Relaxed structures from a DFT study of Os on Si's site in SiO2 (P3221)

They can include metastable forms and reference structures, such as a clean host or a free molecule. Learned potentials proposed many of the starting structures, and made any amorphous part.

A periodic cell (O96OsSi47, charge +1, net moment 1 μB), relaxed in HSE06:
144
Lattice="-12.2981 4.2602 0 -2.4596 -12.7805 0 7.3788 4.2602 10.8321" pbc="T T T"
Si -3.598 -6.256 0.023
Si -10.999 -2.013 0.007
Si -1.174 -2.018 0.002
Si -8.545 2.245 0.01
O -4.593 -10.315 0.642
O -12.01 2.486 0.631
O -7.091 2.507 0.639
O -7.116 -6.004 0.694
O -2.161 -5.981 0.689
O -9.549 -1.757 0.653
O -4.625 -1.774 0.659
O -12.066 -5.64 0.932
O -9.63 -6.719 1.075
O -7.086 -2.503 1.148
O -4.614 1.798 1.144
O -4.637 -6.74 1.153
O -12.002 -2.517 1.165
O -2.171 -2.497 1.175
O -9.552 1.762 1.169
O -2.21 -11.218 1.331
Si -6.083 -6.513 1.82
Si -1.148 -6.523 1.821
Si -3.634 -2.289 1.82
Si -8.529 -2.243 1.804
Si -11.015 1.992 1.801
Si -6.074 2.015 1.792
Si -3.733 -10.814 1.897
Si -10.965 -6.442 1.901
O -6.586 -7.911 2.439
O -1.695 -7.931 2.399
O -11.622 -7.828 2.367
O -6.57 0.63 2.439
O -4.132 -3.684 2.453
O -9.039 -3.624 2.462
O 0.768 -3.641 2.458
O -1.795 0.598 2.508
O 1.336 -1.12 2.934
O -6.021 3.14 2.944
O -3.559 -9.662 2.986
O -6.006 -5.418 2.999
O -1.051 -5.45 3.017
O -3.604 -1.196 3.01
O -8.447 -1.12 2.959
O -10.794 -5.44 3.13
Si -7.539 -8.51 3.594
Si -2.602 -8.512 3.601
Si -5.066 -4.277 3.631
Si -0.14 -4.273 3.634
Si -7.503 0.013 3.603
Si -10.036 4.288 3.568
Si -9.891 -4.221 3.687
Si -2.703 -0.051 3.678
O -8.476 -7.351 4.21
O -3.519 -7.351 4.214
O -8.425 1.163 4.249
O 1.34 1.159 4.239
O -10.844 -3.095 4.316
O -5.986 -3.118 4.261
O -1.096 -3.144 4.267
O -3.621 1.105 4.311
O -9.057 3.676 4.683
O -1.667 -9.126 4.756
O -4.155 -4.893 4.814
O 0.815 -4.859 4.794
O -8.924 -4.82 4.826
O -1.729 -0.653 4.806
O -6.573 -0.618 4.76
O -4.154 3.642 4.755
Si -8.507 -6.264 5.405
Si -3.603 -6.279 5.415
Si -6.061 -1.994 5.411
Si -1.165 -2.026 5.426
Si -8.526 2.319 5.367
Si -3.646 2.272 5.427
Si 1.294 2.27 5.412
Si 1.331 -6.228 5.462
O -7.038 -6.118 6.037
O 0.295 -1.758 6.043
O -2.179 2.512 6.04
O -7.076 2.648 5.994
O -2.161 -6.02 6.075
O -4.611 -1.756 6.078
O -9.533 -1.7 6.149
O 2.75 2.496 6.05
O 2.777 -2.43 6.541
O -7.079 6.037 6.546
O -4.589 -6.871 6.551
O 0.305 -6.747 6.589
O -7.065 -2.488 6.577
O -2.15 -2.532 6.601
O -4.647 1.821 6.605
O 0.28 1.779 6.562
Si -6.05 -6.656 7.179
Si -1.148 -6.507 7.233
Si -8.508 -2.271 7.249
Si -3.604 -2.265 7.225
Si 1.317 -2.235 7.194
Si -1.175 2.019 7.204
Si 3.767 2.004 7.201
Si -6.126 2.089 7.166
O -6.752 0.693 7.678
O 0.822 -3.623 7.848
O -1.708 0.635 7.83
O 3.257 0.622 7.846
O -4.151 4.778 7.848
O -1.669 -7.882 7.883
O -9.029 -3.657 7.873
O -4.143 -3.652 7.86
O -5.957 -5.536 8.343
O -1.065 -5.375 8.381
O -3.53 -1.172 8.412
O 1.374 -1.126 8.362
O -6.071 3.105 8.414
O -1.092 3.132 8.368
O 3.84 3.118 8.365
O 3.921 -5.473 8.479
Si -5.044 -4.39 8.948
Si -7.496 0.047 8.931
Si 2.315 -8.534 9.021
Si -0.11 -4.243 9.011
Si -2.601 0.009 9.013
Si 2.327 -0.001 9.006
Si -5.097 4.229 9.037
Si -0.149 4.26 9.025
O -6.163 -3.283 9.517
O 1.39 -7.382 9.662
O -1.044 -3.112 9.675
O -3.541 1.131 9.677
O 1.402 1.132 9.673
O -6.01 5.397 9.663
O -1.09 5.401 9.674
O 3.913 -3.191 9.768
O -6.231 -0.503 9.874
O 3.273 -0.656 10.137
O -4.172 -4.885 10.196
O 0.841 -4.87 10.156
O -1.637 -0.597 10.153
O -4.166 3.618 10.2
O 0.781 3.628 10.18
O 5.698 3.631 10.192
Si 1.314 -6.258 10.81
Os -6.104 -2.053 10.831
Si -1.154 -1.978 10.813
Si 1.306 2.251 10.828

A periodic cell (O96OsSi47, net moment 2 μB), relaxed in HSE06:
144
Lattice="-12.2981 4.2602 0 -2.4596 -12.7805 0 7.3788 4.2602 10.8321" pbc="T T T"
Si -6.018 -10.539 0.016
Si -3.565 -6.294 0.001
Os -13.529 -6.237 0.025
Si -11.003 -2.017 0.006
Si -6.07 -2.011 0.011
Si -1.178 -2.024 0.009
Si -8.562 2.281 0.019
O -12.008 2.444 0.628
O -7.1 2.541 0.643
O -4.554 -10.404 0.685
O -7.134 -6.004 0.724
O -2.168 -5.94 0.718
O -4.633 -1.766 0.691
O -9.561 -1.746 0.667
O -12.12 -5.591 1.009
O -4.641 -6.767 1.107
O -9.675 -6.698 1.059
O -4.621 1.802 1.148
O -12.013 -2.517 1.159
O -7.096 -2.506 1.151
O -2.176 -2.484 1.192
O -9.545 1.76 1.187
O -2.148 -11.39 1.428
Si -6.068 -6.534 1.807
Si -1.154 -6.52 1.826
Si -3.635 -2.291 1.844
Si -8.537 -2.237 1.81
Si -11.014 1.987 1.808
Si -6.08 2.033 1.787
Si -3.623 -10.917 1.912
Si -11.014 -6.418 1.897
O -6.573 -7.93 2.428
O -1.724 -7.916 2.397
O -11.613 -7.825 2.383
O -6.586 0.647 2.428
O -4.121 -3.702 2.451
O 0.782 -3.65 2.473
O -9.041 -3.619 2.468
O -1.813 0.556 2.563
O 1.322 -1.129 2.942
O -6.021 3.148 2.95
O -3.525 -9.719 2.994
O -5.97 -5.452 2.997
O -1.036 -5.461 3.034
O -8.45 -1.11 2.961
O -3.626 -1.223 3.055
O -10.769 -5.46 3.158
Si -7.527 -8.509 3.592
Si -2.605 -8.544 3.595
Si -5.043 -4.304 3.633
Si -0.133 -4.277 3.643
Si -7.494 0.017 3.603
Si -10.058 4.298 3.552
Si -9.888 -4.227 3.693
Si -2.723 -0.072 3.721
O -3.525 -7.399 4.249
O -8.444 -7.336 4.211
O -5.969 -3.151 4.263
O -1.101 -3.151 4.262
O -10.849 -3.098 4.31
O 1.324 1.147 4.267
O -8.4 1.161 4.28
O -3.647 1.083 4.35
O -1.628 -9.115 4.744
O -6.546 -0.642 4.726
O -4.137 3.641 4.746
O -9.078 3.679 4.665
O -4.128 -4.921 4.811
O 0.812 -4.86 4.812
O -8.908 -4.805 4.834
O -1.78 -0.687 4.872
Si -8.487 -6.252 5.407
Si -3.597 -6.307 5.434
Si -6.053 -2.014 5.404
Si -8.522 2.348 5.363
Si -3.649 2.274 5.436
Si 1.309 2.281 5.411
Si 1.335 -6.237 5.462
Si -1.2 -2.069 5.454
O -7.022 -6.103 6.044
O -2.18 2.511 6.049
O 2.77 2.497 6.045
O -7.074 2.747 5.96
O -2.156 -6.038 6.098
O -4.61 -1.772 6.08
O 0.259 -1.799 6.072
O -9.526 -1.713 6.131
O 2.773 -2.394 6.535
O -7.062 6.045 6.545
O -4.59 -6.864 6.582
O 0.314 -6.763 6.59
O -2.185 -2.63 6.603
O -7.073 -2.502 6.552
O 0.296 1.83 6.579
O -4.664 1.861 6.614
Si -6.159 2.129 7.135
Si -6.053 -6.634 7.209
Si -8.502 -2.263 7.25
Si -3.624 -2.29 7.246
Si 1.319 -2.233 7.204
Si -1.165 2.047 7.213
Si 3.782 2.01 7.2
Si -1.13 -6.509 7.251
O -6.868 0.754 7.545
O 3.267 0.629 7.845
O -1.662 0.659 7.849
O -1.649 -7.878 7.913
O -9.035 -3.648 7.872
O -4.215 -3.626 7.923
O 0.867 -3.62 7.89
O -4.171 4.791 7.853
O 1.361 -1.099 8.348
O -5.988 -5.53 8.374
O -1.016 -5.378 8.395
O 3.913 -5.441 8.441
O -3.466 -1.157 8.373
O -6.092 3.108 8.415
O 3.847 3.123 8.364
O -1.103 3.168 8.371
Si -7.395 0.022 8.873
Si 2.324 -8.529 9.026
Si -5.156 -4.327 9.02
Si -0.063 -4.255 9.047
Si -2.57 0.013 9.01
Si 2.342 -0.006 9.003
Si -5.114 4.227 9.039
Si -0.15 4.278 9.045
O -6.293 -3.284 9.562
O -6.064 -0.548 9.587
O 1.392 -7.393 9.68
O -1.013 -3.136 9.71
O -3.506 1.135 9.677
O 1.435 1.126 9.696
O -6.035 5.381 9.677
O -1.081 5.424 9.691
O 4.035 -3.235 9.787
O 3.29 -0.703 10.1
O -1.606 -0.601 10.145
O -4.226 -4.868 10.222
O 0.895 -4.884 10.186
O -4.174 3.611 10.192
O 0.773 3.62 10.192
O 5.698 3.617 10.191
Si -1.166 -1.986 10.828

A periodic cell (O96OsSi47, charge -1, net moment 3 μB), relaxed in HSE06:
144
Lattice="-12.2981 4.2602 0 -2.4596 -12.7805 0 7.3788 4.2602 10.8321" pbc="T T T"
Si -6.007 -10.542 0.021
Si -8.573 -6.246 0.01
Si -6.068 -2.008 0.008
Si -8.583 2.319 0
O -9.549 -1.743 0.649
O -12.011 2.427 0.622
O -7.115 2.576 0.625
O -4.553 -10.426 0.692
O -7.149 -6.011 0.723
O -2.17 -5.923 0.717
O -4.636 -1.756 0.695
O -4.646 -6.764 1.088
O -9.708 -6.656 1.068
O -12.143 -5.466 1.108
O -7.093 -2.507 1.147
O -4.639 1.813 1.136
O -12.002 -2.468 1.162
O -2.179 -2.494 1.169
O -9.542 1.77 1.179
O -2.108 -11.45 1.437
Si -6.07 -6.534 1.794
Si -1.149 -6.502 1.821
Si -3.628 -2.288 1.837
Si -8.538 -2.235 1.802
Si -11.009 1.999 1.804
Si -6.097 2.06 1.767
Si -3.557 -10.943 1.879
Si -11.069 -6.345 1.897
O -6.566 -7.927 2.429
O -1.712 -7.882 2.408
O -11.614 -7.789 2.39
O -4.112 -3.7 2.447
O -6.609 0.673 2.409
O -9.043 -3.611 2.465
O 0.8 -3.641 2.479
O -1.801 0.561 2.568
O -8.452 -1.101 2.946
O 1.324 -1.123 2.937
O -6.032 3.169 2.936
O -3.498 -9.728 2.964
O -5.967 -5.446 2.979
O -1.04 -5.433 3.025
O -3.613 -1.221 3.046
O -10.714 -5.492 3.226
Si -10.062 4.322 3.532
Si -2.594 -8.552 3.572
Si -7.532 -8.497 3.587
Si -5.037 -4.306 3.625
Si -0.129 -4.263 3.639
Si -7.499 0.028 3.589
Si -9.869 -4.227 3.706
Si -2.717 -0.061 3.712
O -3.526 -7.414 4.232
O -8.434 -7.318 4.21
O -1.097 -3.132 4.25
O -10.828 -3.089 4.316
O -5.957 -3.149 4.252
O -3.656 1.083 4.342
O 1.309 1.135 4.291
O -8.405 1.161 4.281
O -9.083 3.685 4.646
O -1.623 -9.11 4.736
O -6.537 -0.639 4.694
O -4.153 3.638 4.74
O -4.13 -4.938 4.8
O 0.802 -4.855 4.816
O -8.859 -4.768 4.844
O -1.801 -0.682 4.885
Si -3.598 -6.328 5.418
Si -8.473 -6.23 5.404
Si -6.059 -2.009 5.391
Si -3.668 2.27 5.431
Si 1.302 2.287 5.41
Si -8.537 2.359 5.354
Si 1.338 -6.228 5.466
Si -1.226 -2.07 5.457
O -7.007 -6.106 6.039
O -7.092 2.758 5.96
O -2.162 -6.047 6.091
O -4.627 -1.762 6.081
O 0.224 -1.796 6.091
O -9.537 -1.688 6.146
O -2.203 2.512 6.052
O 2.759 2.503 6.052
O -7.099 -2.5 6.513
O 2.746 -2.383 6.515
O -7.062 6.072 6.534
O -4.588 -6.907 6.554
O 0.307 -6.763 6.583
O -2.22 -2.662 6.58
O -4.69 1.851 6.6
O 0.284 1.857 6.583
Si -6.184 2.116 7.132
Si -6.042 -6.662 7.198
Si -1.134 -6.507 7.247
Si -3.651 -2.309 7.248
Si 1.302 -2.225 7.204
Si 3.783 2.019 7.194
Si -1.179 2.06 7.213
Si -8.503 -2.255 7.256
O -6.911 0.754 7.528
O -9.065 -3.644 7.847
O 3.28 0.632 7.838
O -4.185 4.755 7.808
O -1.65 -7.875 7.915
O -4.257 -3.635 7.914
O 0.857 -3.604 7.906
O -1.661 0.67 7.85
O 1.358 -1.081 8.338
O -5.955 -5.598 8.38
O -1.015 -5.374 8.388
O 3.915 -5.438 8.44
O -3.441 -1.165 8.353
O -6.101 3.094 8.415
O 3.838 3.124 8.365
O -1.118 3.186 8.369
Si -7.348 -0.012 8.887
Si 2.321 -8.524 9.02
Si -5.245 -4.301 9.019
Si -2.569 0.007 9.006
Si 2.355 -0.006 8.995
Si -5.113 4.216 9.017
Si -0.159 4.289 9.045
Si -0.069 -4.254 9.06
O -6.439 -3.329 9.45
O -5.992 -0.539 9.533
O 1.384 -7.397 9.683
O -1.029 -3.151 9.734
O -3.497 1.135 9.672
O 1.455 1.128 9.697
O -6.025 5.377 9.657
O -1.078 5.44 9.69
O 4.067 -3.257 9.795
O 3.299 -0.722 10.08
O -1.588 -0.601 10.128
O -4.273 -4.851 10.209
O 0.9 -4.888 10.185
O -4.157 3.613 10.164
O 0.765 3.616 10.185
O 5.689 3.605 10.178
Si 3.827 -2.052 10.82
Os -6.112 -2.009 10.817
Si -3.618 2.247 10.825
Si 6.205 2.231 10.824

A periodic cell (O96OsSi47, charge -2, net moment 2 μB), relaxed in HSE06:
144
Lattice="-12.2981 4.2602 0 -2.4596 -12.7805 0 7.3788 4.2602 10.8321" pbc="T T T"
Si -5.998 -10.56 0.042
Si -3.501 -6.388 0.003
Si -8.595 -6.249 0.031
Si -6.047 -2.026 0.023
Si -8.589 2.35 0.013
O -9.53 -1.726 0.643
O -12.009 2.413 0.63
O -7.123 2.611 0.65
O -4.552 -10.479 0.712
O -4.627 -1.73 0.715
O -7.171 -6.056 0.765
O -2.181 -5.856 0.766
O -9.768 -6.625 1.047
O -4.646 -6.78 1.081
O -12.208 -5.369 1.082
O -11.995 -2.414 1.139
O -4.652 1.808 1.145
O -7.081 -2.507 1.161
O -2.172 -2.498 1.175
O -9.536 1.765 1.187
O -2.069 -11.577 1.434
Si -3.479 -10.993 1.849
Si -6.058 -6.554 1.808
Si -1.133 -6.472 1.823
Si -11.163 -6.282 1.837
Si -3.615 -2.278 1.847
Si -8.533 -2.23 1.802
Si -11.001 2.002 1.811
Si -6.103 2.075 1.78
O -1.698 -7.849 2.396
O -11.647 -7.738 2.382
O -4.107 -3.695 2.439
O -6.62 0.689 2.42
O -6.529 -7.94 2.479
O -9.042 -3.602 2.463
O -11.482 0.615 2.485
O -1.784 0.565 2.61
O -3.431 -9.753 2.927
O -8.455 -1.094 2.944
O -5.952 -5.444 2.975
O 1.338 -1.14 2.96
O -6.026 3.179 2.953
O -1.007 -5.438 3.054
O -3.605 -1.22 3.059
O -10.75 -5.463 3.193
Si -2.558 -8.567 3.539
Si -10.067 4.341 3.515
Si -7.523 -8.498 3.618
Si -5.019 -4.31 3.622
Si -7.508 0.033 3.597
Si -0.112 -4.252 3.651
Si -9.892 -4.222 3.69
Si -2.715 -0.052 3.73
O -3.506 -7.453 4.233
O -8.414 -7.308 4.233
O -1.1 -3.122 4.23
O -10.818 -3.056 4.31
O -5.923 -3.15 4.264
O 1.295 1.106 4.332
O -8.415 1.161 4.291
O -3.679 1.078 4.355
O -9.052 3.702 4.609
O -1.565 -9.104 4.699
O -6.552 -0.648 4.696
O -4.102 -4.961 4.777
O -8.888 -4.768 4.833
O 0.812 -4.826 4.843
O -4.175 3.624 4.785
O -1.845 -0.696 4.929
Si -8.55 2.375 5.348
Si -3.591 -6.355 5.406
Si -8.47 -6.209 5.417
Si -6.069 -2.013 5.405
Si 1.319 2.298 5.403
Si 1.352 -6.211 5.475
Si -1.288 -2.104 5.467
Si -3.702 2.245 5.464
O 2.778 2.495 6.049
O -7.114 2.743 5.99
O -2.166 -6.066 6.103
O -7.008 -6.049 6.057
O 0.146 -1.834 6.135
O -4.659 -1.724 6.118
O -2.234 2.486 6.079
O -9.533 -1.674 6.169
O -4.605 -6.92 6.523
O -2.307 -2.757 6.53
O -7.123 -2.543 6.489
O 2.694 -2.35 6.481
O 0.31 -6.756 6.579
O -4.729 1.813 6.621
O 0.291 1.935 6.588
O -7.049 6.082 6.553
Si -6.038 -6.638 7.204
Si 1.271 -2.224 7.208
Si 3.789 2.014 7.203
Si -6.223 2.083 7.174
Si -1.172 2.095 7.224
Si -1.124 -6.501 7.253
Si -8.5 -2.27 7.276
Si -3.685 -2.308 7.272
O -6.986 0.763 7.6
O 3.182 -7.918 7.826
O 3.289 0.621 7.839
O -4.21 4.77 7.775
O -1.621 -7.868 7.936
O 0.883 -3.6 7.948
O -1.573 0.704 7.899
O -4.35 -3.575 7.976
O -3.297 -1.164 8.313
O 1.325 -1.055 8.314
O -5.901 -5.624 8.408
O -1.001 -5.363 8.388
O -6.099 3.096 8.429
O 3.817 3.11 8.381
O -1.139 3.245 8.357
O 3.951 -5.469 8.456
Si 2.304 -8.53 9.025
Si -7.211 -0.144 8.963
Si 2.38 -0.052 8.99
Si -2.51 0.02 9.02
Si -5.107 4.225 9.002
Si -5.336 -4.253 9.092
Si -0.059 -4.254 9.087
Si -0.147 4.303 9.055
O -5.744 -0.637 9.317
O -6.661 -3.443 9.454
O 1.364 -7.405 9.691
O -3.452 1.15 9.665
O -6.018 5.378 9.661
O -1.038 5.461 9.715
O -1.027 -3.154 9.752
O 1.524 1.072 9.761
O 4.248 -3.402 9.959
O 3.334 -0.867 9.985
O -4.118 3.633 10.128
O 0.903 -4.899 10.212
O -4.305 -4.836 10.237
O -1.54 -0.581 10.155
O 0.77 3.573 10.164
O 5.658 3.591 10.186
Os -6.141 -2.033 10.734
Si 6.21 2.233 10.828
Si -3.596 2.267 10.806

A periodic cell (O96OsSi47, charge -1, net moment 3 μB), relaxed in HSE06:
144
Lattice="-12.2981 4.2602 0 -2.4596 -12.7805 0 7.3788 4.2602 10.8321" pbc="T T T"
Si -8.575 -6.3 0.012
Si -11.034 -2.019 0.001
Si -1.17 -2.005 0.009
Si -13.402 -6.213 0.079
O -4.625 -10.306 0.605
O -2.184 -5.936 0.628
O -4.633 -1.773 0.634
O -7.121 -6.039 0.656
O -9.598 -1.774 0.677
O -12.023 2.5 0.673
O -7.094 2.479 0.663
O -11.985 -5.976 0.785
O -9.574 -6.843 1.14
O -4.647 -6.721 1.125
O -12.097 -2.54 1.086
O -7.109 -2.476 1.115
O -9.567 1.735 1.126
O -2.173 -10.98 1.18
O -2.18 -2.507 1.16
O -4.622 1.792 1.165
Si -3.646 -10.789 1.79
Si -6.091 -6.513 1.799
Si -1.225 -6.536 1.793
Si -3.636 -2.269 1.797
Si -8.547 -2.247 1.81
Si -11.011 1.95 1.806
Si -6.07 2.034 1.824
Si -10.985 -6.614 1.91
O -11.58 -8.077 2.318
O -1.942 -7.881 2.322
O -6.558 -7.908 2.449
O -4.154 -3.642 2.447
O -11.531 0.55 2.4
O -1.69 0.59 2.41
O -9.011 -3.61 2.512
O -6.544 0.655 2.499
O -1.142 -5.404 2.938
O -8.445 -1.08 2.92
O -3.662 -9.694 2.972
O -6.007 -5.403 2.963
O 1.364 -1.255 3.024
O -3.57 -1.145 2.952
O -6.007 3.172 2.961
O -10.864 -5.777 3.239
Si -7.512 -8.484 3.618
Si -2.705 -8.544 3.578
Si -0.118 -4.353 3.593
Si -5.071 -4.275 3.615
Si -7.507 0.012 3.619
Si -2.603 -0.027 3.587
Si -9.985 4.191 3.575
O 0.253 -7.627 3.672
Os -10.392 -3.887 3.815
O 1.388 1.081 4.219
O -3.61 -7.432 4.312
O -8.397 -7.318 4.254
O -1.011 -3.208 4.295
O -5.994 -3.137 4.277
O -8.449 1.138 4.272
O -3.51 1.115 4.264
O -1.743 -9.213 4.684
O 0.874 -5.012 4.673
O -1.655 -0.688 4.709
O -9.023 3.636 4.749
O -4.116 -4.9 4.754
O -6.596 -0.641 4.776
O -4.13 3.619 4.76
O -8.983 -4.746 4.91
Si 1.453 -6.36 5.394
Si -3.608 -6.271 5.429
Si -8.535 -6.179 5.405
Si -6.073 -2.015 5.428
Si -1.13 -2.045 5.397
Si -3.604 2.248 5.408
Si 1.295 2.225 5.35
Si -8.518 2.267 5.419
O -2.124 -6.05 6.013
O -4.608 -1.764 6.048
O 2.718 2.519 6.043
O -7.071 -6.031 6.095
O 0.306 -1.754 6.057
O -7.064 2.49 6.067
O -2.162 2.493 6.074
O -9.517 -1.611 6.208
O 0.359 -6.793 6.536
O 0.293 1.724 6.519
O -7.094 6.004 6.53
O -4.591 -6.69 6.637
O -7.055 -2.489 6.611
O -2.153 -2.508 6.557
O 2.772 -2.465 6.584
O -4.611 1.745 6.563
Si -1.095 -6.53 7.162
Si -3.602 -2.253 7.209
Si 1.312 -2.238 7.216
Si -6.054 2.007 7.223
Si -1.131 1.994 7.209
Si 3.76 2.015 7.168
Si -6.065 -6.474 7.255
Si -8.497 -2.229 7.283
O -1.639 -7.887 7.841
O 3.228 0.642 7.83
O 3.261 -7.871 7.906
O -4.126 -3.617 7.878
O 0.806 -3.615 7.867
O -6.559 0.638 7.899
O -1.639 0.625 7.888
O -4.083 4.919 7.919
O -1.047 -5.394 8.312
O 3.846 3.128 8.338
O -6.019 -5.34 8.409
O -3.528 -1.12 8.351
O 1.359 -1.111 8.366
O -5.971 3.149 8.356
O -1.031 3.125 8.353
O 3.935 -5.427 8.49
Si 2.303 -8.523 9.02
Si -0.141 -4.258 8.999
Si -2.595 0.001 9.029
Si 2.301 0.03 8.993
Si -5.05 4.278 9.034
Si -0.115 4.279 8.998
Si -5.052 -4.226 9.053
Si -7.463 0.018 9.085
O 1.365 1.167 9.639
O 1.339 -7.409 9.674
O -5.93 -3.068 9.741
O -1.086 -3.134 9.656
O 3.866 -3.106 9.684
O -3.534 1.148 9.652
O -6.002 5.403 9.678
O -1.061 5.402 9.655
O 3.23 -0.597 10.149
O -4.109 -4.89 10.176
O 0.782 -4.894 10.158
O -1.703 -0.652 10.198
O -6.51 -0.564 10.247
O -4.14 3.637 10.195
O 5.678 3.627 10.192
O 0.812 3.667 10.169
Si 1.29 -6.27 10.813
Si 3.756 -1.963 10.818
Si 1.293 2.273 10.809
Si -1.159 6.508 10.828

A periodic cell (O96OsSi47, charge -2, net moment 2 μB), relaxed in HSE06:
144
Lattice="-12.2981 4.2602 0 -2.4596 -12.7805 0 7.3788 4.2602 10.8321" pbc="T T T"
Si -13.424 -6.267 0.032
Si -1.179 -1.993 0.013
Si -3.489 -6.226 0.119
Si -6.12 -2.032 0.059
O -4.624 -10.308 0.639
O -11.957 -6.096 0.626
O -7.1 -6.03 0.645
O -9.571 -1.739 0.662
O -4.677 -1.745 0.72
O -12.034 2.532 0.675
O -7.11 2.492 0.651
O -2.096 -5.999 0.826
O -12.089 -2.522 0.944
O -9.544 -6.915 1.05
O -9.582 1.724 1.081
O -2.17 -10.983 1.185
O -4.63 -6.718 1.163
O -7.15 -2.507 1.194
O -2.202 -2.465 1.164
O -4.635 1.829 1.167
Si -3.641 -10.819 1.811
Si -10.966 -6.655 1.799
Si -6.079 -6.5 1.799
Si -3.643 -2.258 1.84
Si -11.012 1.953 1.788
Si -6.087 2.064 1.819
Si -8.613 -2.252 1.869
Si -1.027 -6.681 2.011
O -11.55 -8.124 2.246
O -2.047 -7.949 2.308
O -1.694 0.546 2.4
O -11.549 0.565 2.377
O -6.574 -7.886 2.458
O -4.151 -3.638 2.478
O -6.541 0.679 2.493
O -9.137 -3.568 2.579
O -8.471 -1.03 2.921
O -3.67 -9.79 3.05
O -6.025 -5.386 2.965
O -1.135 -5.371 3.012
O 1.399 -1.264 3.015
O -3.558 -1.16 3.021
O -6.033 3.205 2.955
O -10.907 -5.753 3.058
O 0.11 -7.495 3.231
Si -9.944 4.197 3.525
Si -2.724 -8.596 3.596
Si -7.544 -8.447 3.62
Si -5.072 -4.283 3.633
Si -0.126 -4.289 3.612
Si -7.507 0.03 3.611
Si -2.601 -0.013 3.615
Os -10.612 -3.84 3.847
O -8.436 -7.276 4.241
O 1.419 1.086 4.159
O -3.519 1.152 4.241
O -5.985 -3.155 4.324
O -1.003 -3.087 4.262
O -8.416 1.177 4.274
O -3.632 -7.502 4.356
O -1.699 -9.213 4.688
O -4.109 -4.939 4.746
O 0.87 -4.839 4.743
O -8.985 3.676 4.721
O -6.585 -0.638 4.751
O -1.659 -0.611 4.78
O -4.168 3.644 4.765
O -9.221 -4.747 4.963
Si 1.487 -6.265 5.297
Si 1.318 2.2 5.319
Si -3.63 -6.312 5.438
Si -8.624 -6.136 5.394
Si -6.078 -1.999 5.439
Si -1.127 -1.992 5.426
Si -8.495 2.31 5.409
Si -3.621 2.273 5.399
O -7.135 -5.943 6.044
O 2.729 2.465 6.044
O -2.169 -6.095 6.065
O -4.613 -1.729 6.056
O 0.288 -1.705 6.138
O -7.052 2.535 6.079
O -2.175 2.501 6.066
O -9.499 -1.553 6.181
O 0.373 -6.718 6.477
O -2.169 -2.513 6.547
O 0.289 1.685 6.455
O -4.667 -6.706 6.607
O -7.059 -2.44 6.634
O 2.782 -2.41 6.56
O -4.618 1.757 6.558
O -7.091 5.96 6.56
Si -6.146 -6.456 7.191
Si -1.056 -6.527 7.156
Si -3.611 -2.239 7.209
Si 1.343 -2.222 7.244
Si -6.056 2.015 7.235
Si -1.117 1.982 7.168
Si 3.765 1.999 7.194
Si -8.518 -2.171 7.277
O 0.873 -3.633 7.847
O -4.202 4.94 7.826
O -1.542 -7.894 7.883
O 3.249 -7.817 7.906
O -4.169 -3.596 7.869
O -6.576 0.639 7.88
O -1.598 0.606 7.85
O 3.24 0.655 7.912
O -1.02 -5.382 8.305
O -3.508 -1.109 8.349
O -0.977 3.127 8.294
O 3.845 3.159 8.318
O -6.06 -5.356 8.371
O 1.444 -1.154 8.446
O -5.976 3.122 8.4
O 3.893 -5.373 8.493
Si 2.303 -8.499 9.008
Si -0.095 -4.253 8.972
Si -5.097 -4.247 9.02
Si -2.561 0.015 9.007
Si -5.058 4.287 9.023
Si -0.068 4.257 8.991
Si -7.459 0.036 9.096
Si 2.375 -0.011 9.1
O -1.021 -3.093 9.586
O -3.459 1.207 9.579
O -1.022 5.386 9.631
O 1.34 -7.403 9.696
O -6.035 -3.142 9.71
O -6.007 5.392 9.707
O 3.944 -3.078 9.763
O 1.398 1.087 9.76
O -4.133 -4.917 10.122
O -4.044 3.695 10.117
O 0.807 -4.88 10.156
O -6.489 -0.612 10.203
O -1.68 -0.64 10.184
O 3.352 -0.603 10.232
O 0.791 3.598 10.185
O 5.683 3.63 10.165
Si 1.297 -6.255 10.826
Si -1.16 -2.035 10.805
Si -3.613 2.284 10.781
Si -1.164 6.497 10.794
